Relaxed crystal structures

ZnTa2F12 (R-3), relaxed in r2SCAN+D4:
{"group": "R-3", "cell": {"a": 5.033, "c": 27.745}, "sites": [["Zn", "3a", 0, 0, 0], ["Ta", "6c", 0, 0, 0.2448], ["F", "18f", 0.3494, 0.0507, 0.0424], ["F", "18f", 0.9875, 0.6467, 0.1221]]}

GeTaF9 (R-3), relaxed in r2SCAN+D4:
{"group": "R-3", "cell": {"a": 4.935, "c": 40.76}, "sites": [["Ge", "6c", 0, 0, 0.12], ["Ta", "6c", 0, 0, 0.388], ["F", "18f", 0.2707, 0.3209, 0.0848], ["F", "18f", 0.6951, 0.6694, 0.1357], ["F", "18f", 0.3531, 0.9944, 0.031]]}

TaF4 (I4/mmm), relaxed in r2SCAN+D4:
{"group": "I4/mmm", "cell": {"a": 4.088, "c": 7.945}, "sites": [["Ta", "2a", 0, 0, 0], ["F", "4c", 0, 0.5, 0], ["F", "4e", 0, 0, 0.2369]]}

IrTaF9 (P-1), relaxed in r2SCAN+D4:
{"group": "P-1", "cell": {"a": 5.11, "b": 5.114, "c": 13.867, "alpha": 79.72, "beta": 89.91, "gamma": 60.56}, "sites": [["Ir", "2i", 0.1003, 0.2832, 0.34], ["Ta", "2i", 0.3791, 0.7334, 0.1589], ["F", "2i", 0.0448, 0.0841, 0.0906], ["F", "2i", 0.0839, 0.9439, 0.406], ["F", "2i", 0.1146, 0.6502, 0.2496], ["F", "2i", 0.1689, 0.4392, 0.589], ["F", "2i", 0.2842, 0.6143, 0.7486], ["F", "2i", 0.333, 0.215, 0.9093], ["F", "2i", 0.3644, 0.4626, 0.0898], ["F", "2i", 0.387, 0.9828, 0.2521], ["F", "2i", 0.4373, 0.2181, 0.4125]]}
